Relaxed surfaces of Bi4InTe7 (P-3m1)

Miller indices refer to the conventional cell with roughly a = 4.4 Å, c = 24.7 Å. A slab's termination, or an adsorbate's site, needn't be the most stable one. Unless it was free, the lattice is the bulk crystal's, which may come from another functional.

A (0001) slab (4 Bi, 1 In and 7 Te atoms), relaxed in RPBE with the first 8 atoms held:
12
Lattice="4.3727 0 0 -2.1864 3.7869 0 0 0 36.3019" pbc="T T F"
Te 0 0 11.056
Bi 2.186 1.262 13.125
Te 0 2.525 14.882
Te 0 0 17.699
Bi 2.186 1.262 19.462
Te 0 2.525 21.55
In 0 0 23.386
Te 2.186 1.262 25.221
Te 2.186 1.262 7.151
Bi 0 2.525 8.919
Bi 0 2.525 27.387
Te 0 0 29.158

A (0001) slab with N added as an adsorbate (12 Bi, 3 In, 1 N and 21 Te atoms), relaxed in RPBE with the first 30 atoms held:
37
Lattice="0 7.5738 0 -6.5591 3.7869 0 0 0 36.3019" pbc="T T F"
Te 0 0 5.894
Te -2.186 3.787 5.894
Te -4.373 7.574 5.894
Bi -4.373 2.525 7.665
Bi 0 2.525 7.665
Bi -2.186 6.311 7.665
Te -2.186 1.262 9.831
Te -4.373 5.049 9.831
Te 0 5.049 9.831
In 0 0 11.666
In -2.186 3.787 11.666
In -4.373 7.574 11.666
Te -4.373 2.525 13.502
Te 0 2.525 13.502
Te -2.186 6.311 13.502
Bi -2.186 1.262 15.59
Bi -4.373 5.049 15.59
Bi 0 5.049 15.59
Te 0 0 17.353
Te -2.186 3.787 17.353
Te -4.373 7.574 17.353
Te -4.373 2.525 20.17
Te 0 2.525 20.17
Te -2.186 6.311 20.17
Bi -2.186 1.262 21.926
Bi -4.373 5.049 21.926
Bi 0 5.049 21.926
Te 0 0 23.996
Te -2.186 3.787 23.996
Te -4.373 7.574 23.996
Bi -2.117 6.276 26.067
Bi -4.307 10.056 26.067
Bi -6.532 6.296 26.557
Te -2.323 8.75 27.935
Te -6.553 8.997 27.935
Te -3.8 4.719 28.254
N -5.501 5.701 28.384

A (0001) slab with N added as an adsorbate (12 Bi, 3 In, 1 N and 21 Te atoms), relaxed in RPBE with the first 30 atoms held:
37
Lattice="0 7.5738 0 -6.5591 3.7869 0 0 0 36.3019" pbc="T T F"
Te -2.186 1.262 5.901
Te -4.373 5.049 5.901
Te 0 5.049 5.901
Bi -4.373 2.525 7.669
Bi 0 2.525 7.669
Bi -2.186 6.311 7.669
Te 0 0 9.806
Te -2.186 3.787 9.806
Te -4.373 7.574 9.806
Bi -2.186 1.262 11.875
Bi -4.373 5.049 11.875
Bi 0 5.049 11.875
Te -4.373 2.525 13.632
Te 0 2.525 13.632
Te -2.186 6.311 13.632
Te 0 0 16.449
Te -2.186 3.787 16.449
Te -4.373 7.574 16.449
Bi -2.186 1.262 18.212
Bi -4.373 5.049 18.212
Bi 0 5.049 18.212
Te -4.373 2.525 20.3
Te 0 2.525 20.3
Te -2.186 6.311 20.3
In 0 0 22.136
In -2.186 3.787 22.136
In -4.373 7.574 22.136
Te -2.186 1.262 23.971
Te -4.373 5.049 23.971
Te 0 5.049 23.971
Bi -4.385 2.551 25.846
Bi -0.118 2.574 26.034
Bi -2.281 6.302 26.398
Te -2.25 3.704 27.863
N -6.248 5.213 28.026
Te -6.341 10.722 28.256
Te -4.686 6.532 28.464

A (0001) slab with N added as an adsorbate (12 Bi, 3 In, 1 N and 21 Te atoms), relaxed in RPBE with the first 30 atoms held:
37
Lattice="0 7.5738 0 -6.5591 3.7869 0 0 0 36.3019" pbc="T T F"
Te -2.186 1.262 5.901
Te -4.373 5.049 5.901
Te 0 5.049 5.901
Bi -4.373 2.525 7.669
Bi 0 2.525 7.669
Bi -2.186 6.311 7.669
Te 0 0 9.806
Te -2.186 3.787 9.806
Te -4.373 7.574 9.806
Bi -2.186 1.262 11.875
Bi -4.373 5.049 11.875
Bi 0 5.049 11.875
Te -4.373 2.525 13.632
Te 0 2.525 13.632
Te -2.186 6.311 13.632
Te 0 0 16.449
Te -2.186 3.787 16.449
Te -4.373 7.574 16.449
Bi -2.186 1.262 18.212
Bi -4.373 5.049 18.212
Bi 0 5.049 18.212
Te -4.373 2.525 20.3
Te 0 2.525 20.3
Te -2.186 6.311 20.3
In 0 0 22.136
In -2.186 3.787 22.136
In -4.373 7.574 22.136
Te -2.186 1.262 23.971
Te -4.373 5.049 23.971
Te 0 5.049 23.971
N -4.373 5.049 26.033
Bi -4.373 2.769 26.797
Bi -6.347 6.189 26.797
Bi -2.398 6.189 26.797
Te -2.17 3.778 28.578
Te -4.373 7.592 28.578
Te -0.016 7.564 28.578

A (0001) slab (12 Bi, 3 In and 21 Te atoms), relaxed in RPBE with the first 30 atoms held:
36
Lattice="0 7.5738 0 -6.5591 3.7869 0 0 0 36.3019" pbc="T T F"
Te 0 0 5.894
Te -2.186 3.787 5.894
Te -4.373 7.574 5.894
Bi -4.373 2.525 7.665
Bi 0 2.525 7.665
Bi -2.186 6.311 7.665
Te -2.186 1.262 9.831
Te -4.373 5.049 9.831
Te 0 5.049 9.831
In 0 0 11.666
In -2.186 3.787 11.666
In -4.373 7.574 11.666
Te -4.373 2.525 13.502
Te 0 2.525 13.502
Te -2.186 6.311 13.502
Bi -2.186 1.262 15.59
Bi -4.373 5.049 15.59
Bi 0 5.049 15.59
Te 0 0 17.353
Te -2.186 3.787 17.353
Te -4.373 7.574 17.353
Te -4.373 2.525 20.17
Te 0 2.525 20.17
Te -2.186 6.311 20.17
Bi -2.186 1.262 21.926
Bi -4.373 5.049 21.926
Bi 0 5.049 21.926
Te 0 0 23.996
Te -2.186 3.787 23.996
Te -4.373 7.574 23.996
Bi -0.007 2.528 26.136
Bi -2.185 6.316 26.131
Bi -4.376 10.095 26.131
Te -4.383 5.055 27.894
Te -0.007 5.055 27.906
Te -2.195 8.839 27.906

A (0001) slab with CO added as an adsorbate (12 Bi, 1 C, 3 In, 1 O and 21 Te atoms), relaxed in RPBE with the first 30 atoms held:
38
Lattice="0 7.5738 0 -6.5591 3.7869 0 0 0 36.3019" pbc="T T F"
Te -2.186 1.262 5.901
Te -4.373 5.049 5.901
Te 0 5.049 5.901
Bi -4.373 2.525 7.669
Bi 0 2.525 7.669
Bi -2.186 6.311 7.669
Te 0 0 9.806
Te -2.186 3.787 9.806
Te -4.373 7.574 9.806
Bi -2.186 1.262 11.875
Bi -4.373 5.049 11.875
Bi 0 5.049 11.875
Te -4.373 2.525 13.632
Te 0 2.525 13.632
Te -2.186 6.311 13.632
Te 0 0 16.449
Te -2.186 3.787 16.449
Te -4.373 7.574 16.449
Bi -2.186 1.262 18.212
Bi -4.373 5.049 18.212
Bi 0 5.049 18.212
Te -4.373 2.525 20.3
Te 0 2.525 20.3
Te -2.186 6.311 20.3
In 0 0 22.136
In -2.186 3.787 22.136
In -4.373 7.574 22.136
Te -2.186 1.262 23.971
Te -4.373 5.049 23.971
Te 0 5.049 23.971
Bi -4.371 2.524 26.136
Bi 0 2.525 26.137
Bi -2.188 6.311 26.136
Te 0 0 27.907
Te -2.187 3.787 27.909
Te -4.373 7.574 27.909
C 0 7.513 32.629
O 0 1.079 32.655

A (0001) slab with CO2H added as an adsorbate (12 Bi, 1 C, 1 H, 3 In, 2 O and 21 Te atoms), relaxed in RPBE with the first 30 atoms held:
40
Lattice="0 7.5738 0 -6.5591 3.7869 0 0 0 36.3019" pbc="T T F"
Te -2.186 1.262 5.901
Te -4.373 5.049 5.901
Te 0 5.049 5.901
Bi -4.373 2.525 7.669
Bi 0 2.525 7.669
Bi -2.186 6.311 7.669
Te 0 0 9.806
Te -2.186 3.787 9.806
Te -4.373 7.574 9.806
Bi -2.186 1.262 11.875
Bi -4.373 5.049 11.875
Bi 0 5.049 11.875
Te -4.373 2.525 13.632
Te 0 2.525 13.632
Te -2.186 6.311 13.632
Te 0 0 16.449
Te -2.186 3.787 16.449
Te -4.373 7.574 16.449
Bi -2.186 1.262 18.212
Bi -4.373 5.049 18.212
Bi 0 5.049 18.212
Te -4.373 2.525 20.3
Te 0 2.525 20.3
Te -2.186 6.311 20.3
In 0 0 22.136
In -2.186 3.787 22.136
In -4.373 7.574 22.136
Te -2.186 1.262 23.971
Te -4.373 5.049 23.971
Te 0 5.049 23.971
Bi -4.252 2.468 25.897
Bi -0.002 2.64 26.133
Bi -2.304 6.249 26.124
Te -2.223 3.779 27.886
Te -4.391 7.597 27.901
Te -0.024 0.031 27.982
H -5.793 5.647 30.048
C -0.706 0.632 30.094
O -1.648 7.69 30.623
O -6.483 5.347 30.677

A (0001) slab with CO2H added as an adsorbate (12 Bi, 1 C, 1 H, 3 In, 2 O and 21 Te atoms), relaxed in RPBE with the first 30 atoms held:
40
Lattice="0 7.5738 0 -6.5591 3.7869 0 0 0 36.3019" pbc="T T F"
Te -2.186 1.262 5.901
Te -4.373 5.049 5.901
Te 0 5.049 5.901
Bi -4.373 2.525 7.669
Bi 0 2.525 7.669
Bi -2.186 6.311 7.669
Te 0 0 9.806
Te -2.186 3.787 9.806
Te -4.373 7.574 9.806
Bi -2.186 1.262 11.875
Bi -4.373 5.049 11.875
Bi 0 5.049 11.875
Te -4.373 2.525 13.632
Te 0 2.525 13.632
Te -2.186 6.311 13.632
Te 0 0 16.449
Te -2.186 3.787 16.449
Te -4.373 7.574 16.449
Bi -2.186 1.262 18.212
Bi -4.373 5.049 18.212
Bi 0 5.049 18.212
Te -4.373 2.525 20.3
Te 0 2.525 20.3
Te -2.186 6.311 20.3
In 0 0 22.136
In -2.186 3.787 22.136
In -4.373 7.574 22.136
Te -2.186 1.262 23.971
Te -4.373 5.049 23.971
Te 0 5.049 23.971
Bi -6.555 6.325 26.126
Bi -2.19 6.325 26.126
Bi -4.373 2.544 27.811
Te -0.498 0.289 28.131
Te -1.688 4.076 28.131
Te -4.373 7.047 28.117
C -4.373 10.085 30.218
O -4.373 3.79 30.701
O -4.373 9.101 30.923
H -4.373 3.727 31.682

A (0001) slab with Bi2Te3 beyond the crystal's formula (6 Bi, 1 In and 10 Te atoms), relaxed in r2SCAN+rVV10:
17
Lattice="4.3727 0 0 -2.1864 3.7869 0 0 0 46.6726" pbc="T T F"
Te 2.186 1.262 7.252
Bi 0 2.525 8.966
Te 0 0 11.02
Bi 2.186 1.262 13.071
Te 0 2.525 14.798
Te 0 0 17.742
Bi 2.186 1.262 19.471
Te 0 2.525 21.549
In 0 0 23.336
Te 2.186 1.262 25.123
Bi 0 2.525 27.201
Te 0 0 28.93
Te 2.186 1.262 31.875
Bi 0 2.525 33.602
Te 0 0 35.652
Bi 2.186 1.262 37.707
Te 0 2.525 39.421

A (0001) slab with Bi2InTe4 beyond the crystal's formula (6 Bi, 2 In and 11 Te atoms), relaxed in r2SCAN+rVV10:
19
Lattice="4.3727 0 0 -2.1864 3.7869 0 0 0 50.3151" pbc="T T F"
Te 0 0 7.248
Bi 2.186 1.262 8.966
Te 0 2.525 11.047
In 0 0 12.839
Te 2.186 1.262 14.627
Bi 0 2.525 16.705
Te 0 0 18.435
Te 2.186 1.262 21.381
Bi 0 2.525 23.106
Te 0 0 25.158
Bi 2.186 1.262 27.209
Te 0 2.525 28.935
Te 0 0 31.88
Bi 2.186 1.262 33.61
Te 0 2.525 35.689
In 0 0 37.477
Te 2.186 1.262 39.268
Bi 0 2.525 41.349
Te 0 0 43.067

A (0001) slab (4 Bi, 1 In and 7 Te atoms), relaxed in r2SCAN+rVV10 with the first 6 atoms held:
12
Lattice="4.3727 0 0 -2.1864 3.7869 0 0 0 36.1644" pbc="T T F"
In 0 0 12.828
Te 2.186 1.262 14.617
Bi 0 2.525 16.695
Te 0 0 18.426
Te 2.186 1.262 21.381
Bi 0 2.525 23.107
Te 0 0 7.238
Bi 2.186 1.262 8.955
Te 0 2.525 11.037
Te 0 0 25.158
Bi 2.186 1.262 27.212
Te 0 2.525 28.926

A (10-14) slab (16 Bi, 4 In and 28 Te atoms), relaxed in r2SCAN+rVV10 with the first 24 atoms held:
48
Lattice="4.3727 0 0 0 28.9399 0 0 0 24.7334" pbc="T T F"
Te 2.186 2.788 10.457
Bi 0 0.652 10.626
Te 0 15.045 10.579
Te 2.186 27.161 10.614
Bi 2.186 8.098 10.756
Te 0 10.506 10.753
Bi 2.186 12.914 10.751
In 0 24.976 10.753
Te 0 5.966 10.928
Bi 0 20.359 10.88
Te 2.186 22.791 10.893
Te 2.186 18.224 11.05
Te 0 0.806 13.683
Te 2.186 13.063 13.806
Te 0 25.179 13.841
Bi 2.186 27.61 13.853
Bi 0 6.116 13.982
Te 2.186 8.524 13.98
Bi 0 10.931 13.978
In 2.186 22.994 13.98
Bi 2.186 18.377 14.107
Te 0 20.808 14.119
Te 2.186 3.984 14.154
Te 0 16.241 14.277
Te 0 4.857 7.228
Te 0 0.156 7.262
Te 2.186 17.175 7.349
Bi 2.186 2.911 7.487
Te 2.186 12.576 7.542
Bi 0 15.216 7.61
Te 0 24.989 7.713
In 2.186 27.209 7.721
Te 2.186 8.098 7.81
Bi 0 10.368 7.799
Te 0 20.435 7.866
Bi 2.186 22.573 7.854
Bi 2.186 8.662 16.934
Te 0 10.931 16.924
Bi 0 25.396 16.879
Te 2.186 27.534 16.867
In 0 20.76 17.012
Te 2.186 22.98 17.021
Bi 2.186 3.814 17.123
Te 0 6.453 17.191
Bi 0 16.118 17.246
Te 0 1.854 17.384
Te 2.186 14.172 17.505
Te 2.186 18.873 17.472

A (21-30) slab (32 Bi, 8 In and 56 Te atoms), relaxed in r2SCAN+rVV10 with the first 40 atoms held:
96
Lattice="11.5691 0 0 0 24.659 0 0 0 27.3418" pbc="T T F"
In 10.743 0 11.524
Te 10.743 5.598 11.524
Te 10.743 12.33 11.524
Te 10.743 19.061 11.524
Bi 1.653 3.867 12.001
Bi 1.653 10.279 12.001
Te 1.653 16.106 12.001
Te 1.653 22.87 12.001
Te 4.132 1.789 12.478
Te 4.132 8.553 12.478
Bi 4.132 14.38 12.478
Bi 4.132 20.792 12.478
In 6.611 0 12.955
Te 6.611 5.598 12.955
Te 6.611 12.33 12.955
Te 6.611 19.061 12.955
Bi 9.09 3.867 13.432
Bi 9.09 10.279 13.432
Te 9.09 16.106 13.432
Te 9.09 22.87 13.432
Te 0 1.789 13.909
Te 0 8.553 13.909
Bi 0 14.38 13.909
Bi 0 20.792 13.909
In 2.479 0 14.387
Te 2.479 5.598 14.387
Te 2.479 12.33 14.387
Te 2.479 19.061 14.387
Bi 4.958 3.867 14.864
Bi 4.958 10.279 14.864
Te 4.958 16.106 14.864
Te 4.958 22.87 14.864
Te 7.437 1.789 15.341
Te 7.437 8.553 15.341
Bi 7.437 14.38 15.341
Bi 7.437 20.792 15.341
In 9.916 0 15.818
Te 9.916 5.598 15.818
Te 9.916 12.33 15.818
Te 9.916 19.061 15.818
Te 11.519 5.644 7.211
Te 2.4 16.137 7.674
Bi 2.232 4.014 7.852
Te 5.412 1.652 8.039
Bi 4.737 14.466 8.343
Te 7.392 5.725 8.617
Te 7.446 12.388 8.634
Te 9.83 16.174 9
Bi 9.82 4.191 9.082
Te 9.711 23.187 9.06
In 7.36 0.038 9.169
Te 0.895 1.96 9.436
Bi 10.051 10.374 9.412
Bi 0.729 14.711 9.524
Te 0.922 8.748 9.649
In 3.447 0.31 9.938
Te 3.311 12.456 9.882
Bi 0.909 20.784 9.895
Te 3.321 5.61 10.081
Te 3.315 19.274 10.058
Bi 5.892 3.934 10.427
Te 5.755 16.147 10.541
Bi 5.891 10.738 10.572
Te 5.763 22.888 10.691
Bi 8.297 14.456 10.796
Te 8.281 8.67 11.035
Bi 8.251 21.059 11.135
Te 8.302 1.891 11.163
Bi 0.839 3.6 16.206
Te 0.788 22.768 16.178
Te 0.809 15.989 16.307
Bi 0.793 10.203 16.546
Te 3.327 1.771 16.651
Te 3.335 8.512 16.801
Bi 3.199 13.921 16.77
Bi 3.198 20.725 16.915
Te 5.775 5.385 17.284
Te 5.769 19.049 17.261
Bi 8.181 3.875 17.446
In 5.643 24.349 17.404
Te 5.779 12.203 17.459
Te 8.168 15.911 17.693
Bi 8.361 9.948 17.817
Bi 10.608 14.285 17.93
Te 8.195 22.699 17.906
In 1.73 24.621 18.172
Te 10.948 1.472 18.282
Te 10.83 8.485 18.341
Bi 10.839 20.468 18.26
Te 1.644 12.271 18.708
Te 1.698 18.934 18.725
Bi 4.353 10.193 18.999
Te 3.678 23.007 19.303
Bi 6.858 20.645 19.49
Te 6.69 8.522 19.668
Te 9.14 19.015 20.131

A (21-33) slab (32 Bi, 8 In and 56 Te atoms), relaxed in r2SCAN+rVV10 with the first 36 atoms held:
96
Lattice="11.5691 0 0 0.8264 25.0301 0 0 0 25.7776" pbc="T T F"
Te 11.569 0.617 10.884
In 3.305 23.802 11.047
Te 5.785 21.958 11.211
Bi 8.264 19.829 11.324
Te 1.653 15.049 11.46
Te 10.743 18.042 11.497
Bi 4.132 13.266 11.634
Te 6.611 11.165 11.752
Bi 9.09 9.063 11.871
Te 2.479 4.287 12.008
Te 11.569 7.28 12.045
Bi 4.958 2.5 12.181
Te 7.437 0.371 12.294
In 10.743 23.557 12.457
Te 1.653 21.712 12.621
Bi 4.132 19.583 12.734
Te 9.09 14.804 12.87
Te 6.611 17.796 12.907
Bi 11.569 13.021 13.044
Te 2.479 10.919 13.163
Bi 4.958 8.817 13.281
Te 9.916 4.042 13.418
Te 7.437 7.035 13.455
Bi 0.826 2.255 13.591
Te 3.305 0.126 13.704
In 6.611 23.311 13.868
Te 9.09 21.467 14.031
Bi 11.569 19.338 14.144
Te 4.958 14.558 14.28
Te 2.479 17.551 14.317
Bi 7.437 12.775 14.454
Te 9.916 10.673 14.573
Bi 0.826 8.572 14.691
Te 5.785 3.796 14.828
Te 3.305 6.789 14.865
Bi 8.264 2.009 15.001
Te 2.394 15.767 7.144
Te 7.493 11.972 7.473
Bi 4.743 14.023 7.553
Te 8.807 1.03 7.701
Te 3.366 4.911 7.709
Te 0.936 8.104 7.764
Bi 10.071 9.806 7.857
Bi 5.699 3.279 8.037
Te 2.261 22.713 8.305
Te 9.842 15.624 8.498
In 11.481 24.154 8.623
Te 3.311 11.783 8.724
Te 7.335 18.734 8.671
Bi 5.063 20.424 8.725
Bi 0.728 14.085 8.773
Te 4.484 0.803 9.126
Te 10.826 4.89 9.146
Bi 5.907 10.063 9.094
Te 8.293 7.901 9.198
Bi 1.606 3.246 9.37
In 7.931 24.772 9.547
Te 9.535 22.371 9.631
Bi 8.317 13.619 9.987
Te 5.732 15.307 10.014
Te 3.173 18.511 9.969
Bi 0.842 20.35 10.112
Te 10.744 11.352 10.257
Bi 1.704 9.06 10.369
Te 6.654 4.5 10.531
Te 4.235 7.553 10.65
Bi 9.288 2.879 10.692
Te 11.589 24.986 15.156
Te 4.936 21.103 15.315
Te 0.82 14.18 15.648
In 2.46 23.009 15.615
Te 9.933 17.267 15.703
Bi 7.347 19.004 15.733
Bi 3.221 12.05 15.787
Bi 8.391 7.949 16.137
Te 10.883 6.496 16.232
Te 5.788 10.261 16.178
Bi 4.167 1.384 16.343
Te 1.628 3.363 16.266
Te 7.477 24.634 16.377
In 9.858 22.503 16.939
Bi 10.652 12.214 16.995
Bi 3.451 18.455 16.984
Te 0.795 20.655 17.013
Te 8.172 13.792 17.073
Te 5.86 16.842 17.117
Bi 4.328 8.03 17.325
Te 1.631 10.093 17.35
Bi 11.373 1.506 17.603
Te 9.001 3.126 17.611
In 5.927 22.577 17.628
Te 6.668 6.216 17.675
Bi 11.018 18.352 18.212
Te 3.701 24.172 18.183
Te 1.759 16.644 18.53
Te 7.75 20.698 18.463

A (21-32) slab (32 Bi, 8 In and 56 Te atoms), relaxed in r2SCAN+rVV10 with the first 38 atoms held:
96
Lattice="11.5691 0 0 -3.3055 24.8246 0 0 0 25.9648" pbc="T T F"
Te 3.305 11.917 10.85
In 7.437 24.329 10.85
Bi 5.785 9.825 11.087
Te -1.653 22.497 11.117
Te 8.264 8.056 11.362
Bi 0.826 20.378 11.352
Te 10.743 5.066 11.495
Te 3.305 18.604 11.626
Bi 1.653 3.291 11.77
Te 5.785 15.614 11.759
Te 4.132 1.172 12.004
Bi 8.264 13.844 12.034
Te -0.826 11.752 12.272
In 3.305 24.164 12.272
Bi 1.653 9.66 12.509
Te 5.785 22.332 12.539
Te 4.132 7.89 12.784
Bi 8.264 20.213 12.773
Te 6.611 4.901 12.917
Te -0.826 18.439 13.048
Bi 9.09 3.126 13.191
Te 1.653 15.449 13.181
Te 0 1.007 13.426
Bi 4.132 13.679 13.456
Te 6.611 11.587 13.693
In -0.826 23.999 13.693
Bi 9.09 9.495 13.931
Te 1.653 22.167 13.961
Te 0 7.725 14.206
Bi 4.132 20.048 14.195
Te 2.479 4.735 14.339
Te 6.611 18.274 14.47
Bi 4.958 2.961 14.613
Te 9.09 15.284 14.603
Te 7.437 0.842 14.847
Bi 0 13.514 14.878
Te 2.479 11.422 15.115
In 6.611 23.834 15.115
Te -0.028 5.567 7.188
Te 6.522 16.147 7.451
Te 5.319 1.524 7.598
Bi 2.26 3.877 7.658
Bi 8.874 14.411 7.941
Te 0.003 12.331 7.986
Te 6.347 23.152 8.207
Te 5.061 8.64 8.536
Bi 2.601 10.244 8.517
In 4.013 24.655 8.526
Te 7.403 5.518 8.599
Te 0.009 19.207 8.743
Bi -2.346 20.816 8.708
Te 2.394 16.057 8.788
Bi 9.816 3.939 8.899
Te 0.893 1.638 8.964
Bi 4.85 14.526 9.129
Te 7.434 12.23 9.211
In 3.424 0.038 9.378
Bi 10.002 10.46 9.723
Te 2.386 22.707 9.801
Te 0.839 8.361 9.939
Bi 4.934 20.865 10.028
Te 3.3 5.235 10.055
Te 7.432 18.976 10.121
Bi 5.887 3.554 10.218
Te -1.701 15.826 10.323
Bi 0.85 14.131 10.365
Te 8.311 1.448 10.689
Te -2.527 21.891 15.276
Te 7.485 7.513 15.642
Bi 4.934 9.208 15.599
Bi -0.102 19.786 15.746
Te 9.922 4.363 15.844
Bi 0.851 2.474 15.937
Te 2.484 18.104 15.91
Te 4.946 14.978 16.025
Te 3.399 0.632 16.164
Bi 7.352 12.879 16.242
In 2.361 23.301 16.587
Bi 0.935 8.813 16.836
Te 9.92 11.109 16.753
Te 4.892 21.702 17.001
Bi 7.537 19.401 17.066
Te 5.776 4.132 17.222
Te 3.391 7.282 17.177
Bi 8.13 2.523 17.257
Bi 3.184 13.095 17.448
Te 0.724 14.699 17.429
Te -1.619 17.821 17.366
In -1.534 23.508 17.438
Te 11.007 0.188 17.758
Bi 8.479 8.928 18.024
Te 5.782 11.008 17.979
Bi 3.525 19.462 18.306
Te 0.465 21.816 18.367
Te -0.738 7.192 18.514
Te 5.813 17.772 18.777

A (10-12) slab (12 Bi, 3 In and 21 Te atoms), relaxed in r2SCAN+rVV10:
36
Lattice="4.3727 0 0 0 24.659 0 0 0 29.6076" pbc="T T F"
Te 2.186 10.948 7.444
Te 0 7.386 8.851
Bi 0 10.75 9.392
Bi 2.186 5.68 9.827
Te 0 13.636 10.359
Te 0 2.974 10.487
In 2.186 1.176 11.466
Te 2.186 10.017 11.886
Te 0 23.729 11.859
Bi 2.186 13.034 12.37
Bi 2.186 21.329 12.567
Te 2.186 6.429 12.71
Bi 0 4.368 13.325
Te 0 19.367 13.291
Te 2.186 15.984 13.48
Bi 0 9.35 14.1
Te 2.186 2.121 14.248
In 0 0 14.804
Te 0 12.33 14.804
Te 2.186 22.538 15.36
Bi 0 15.309 15.508
Te 2.186 8.675 16.127
Te 0 5.292 16.316
Bi 0 20.291 16.282
Te 2.186 18.23 16.898
Bi 2.186 3.33 17.04
Bi 2.186 11.625 17.237
Te 0 0.93 17.748
Te 2.186 14.642 17.722
In 2.186 23.483 18.141
Te 0 21.685 19.121
Te 0 11.023 19.249
Bi 2.186 18.979 19.781
Bi 0 13.909 20.216
Te 0 17.273 20.756
Te 2.186 13.711 22.163

A (10-10) slab (20 Bi, 5 In and 35 Te atoms), relaxed in r2SCAN+rVV10:
60
Lattice="4.3727 0 0 0 24.659 0 0 0 37.1813" pbc="T T F"
Te 0 5.598 7.214
Bi 2.186 4.124 8.46
Te 2.186 16.401 8.505
Bi 0 14.777 9.568
Te 0 1.661 9.809
Te 2.186 12.373 10.903
Te 2.186 5.667 10.982
In 2.186 0.374 11.275
Te 0 23.083 12.094
Te 0 16.119 12.207
Bi 0 3.924 12.263
Bi 0 10.606 12.336
Bi 2.186 14.314 13.316
Te 2.186 8.686 13.514
Bi 2.186 21.066 13.609
Te 2.186 1.979 13.664
Te 0 19.262 14.634
In 0 0.04 14.765
Te 0 5.694 14.776
Te 0 12.284 14.751
Te 2.186 16.065 15.97
Bi 2.186 10.21 16.064
Te 2.186 22.81 16.072
Bi 2.186 4.058 16.161
Te 0 8.496 17.349
Te 0 1.924 17.353
Bi 0 14.468 17.355
Bi 0 20.794 17.38
Te 2.186 18.949 18.486
In 2.186 0 18.591
Te 2.186 12.33 18.591
Te 2.186 5.71 18.695
Bi 0 3.865 19.802
Bi 0 10.191 19.826
Te 0 16.163 19.832
Te 0 22.735 19.828
Bi 2.186 20.601 21.02
Te 2.186 1.849 21.109
Bi 2.186 14.449 21.117
Te 2.186 8.594 21.211
Te 0 12.375 22.43
Te 0 18.965 22.406
In 0 24.619 22.416
Te 0 5.397 22.547
Te 2.186 22.68 23.518
Bi 2.186 3.593 23.572
Te 2.186 15.973 23.667
Bi 2.186 10.345 23.866
Bi 0 14.053 24.845
Bi 0 20.735 24.919
Te 0 8.54 24.974
Te 0 1.576 25.088
In 2.186 24.285 25.906
Te 2.186 18.992 26.2
Te 2.186 12.286 26.278
Te 0 22.998 27.373
Bi 0 9.882 27.614
Te 2.186 8.258 28.677
Bi 2.186 20.535 28.721
Te 0 19.061 29.967

A (10-13) slab (24 Bi, 6 In and 42 Te atoms), relaxed in r2SCAN+rVV10 with the first 26 atoms held:
72
Lattice="8.7454 0 0 2.1864 27.1502 0 0 0 24.7783" pbc="T T F"
In 4.373 25.566 10.669
In 8.745 25.566 10.669
Te 2.186 23.413 11.067
Te 6.559 23.413 11.067
Bi 4.373 20.997 11.344
Bi 8.745 20.997 11.344
Te 4.373 15.685 11.677
Te 8.745 15.685 11.677
Te 2.186 18.897 11.766
Te 6.559 18.897 11.766
Bi 2.186 13.589 12.101
Bi 6.559 13.589 12.101
Te 4.373 11.198 12.389
Te 8.745 11.198 12.389
Bi 2.186 8.808 12.678
Bi 6.559 8.808 12.678
Te 2.186 3.5 13.012
Te 6.559 3.5 13.012
Te 4.373 6.712 13.102
Te 8.745 6.712 13.102
Bi 4.373 1.399 13.434
Bi 8.745 1.399 13.434
Te 4.373 26.134 13.711
Te 8.745 26.134 13.711
In 2.186 23.981 14.109
In 6.559 23.981 14.109
In 8.743 0.167 7.307
Te 4.391 25.171 7.793
Te 8.731 25.185 7.791
Bi 6.559 22.739 8.109
Bi 2.197 23.006 8.083
Te 2.187 17.414 8.228
Te 6.558 17.415 8.24
Te 4.362 20.717 8.287
Te 8.766 20.696 8.343
Bi 4.375 15.493 8.723
Bi 8.743 15.496 8.723
Te 2.186 12.846 9.029
Te 6.559 12.848 9.031
Bi 4.371 10.618 9.379
Bi 8.746 10.615 9.379
Te 4.37 5.031 9.467
Te 8.746 5.016 9.459
Te 2.186 8.451 9.66
Te 6.559 8.45 9.661
Bi 6.551 3.163 10.049
Bi 2.193 3.158 10.051
Te 8.748 0.414 10.442
Te 4.369 0.4 10.465
Te 4.376 21.997 14.314
Te 8.743 21.982 14.336
Bi 2.195 19.233 14.729
Bi 6.552 19.238 14.727
Te 2.186 13.946 15.117
Te 6.56 13.945 15.119
Te 4.375 17.365 15.311
Te 8.745 17.381 15.319
Bi 4.374 11.778 15.399
Bi 8.745 11.782 15.399
Te 2.187 9.548 15.748
Te 6.559 9.551 15.749
Bi 4.37 6.903 16.055
Bi 8.748 6.901 16.055
Te 8.725 1.701 16.435
Te 4.384 1.679 16.491
Te 2.187 4.981 16.539
Te 6.558 4.982 16.55
Bi 8.735 26.54 16.695
Bi 4.373 26.808 16.669
Te 2.2 24.361 16.987
Te 6.541 24.375 16.985
In 8.747 22.229 17.471
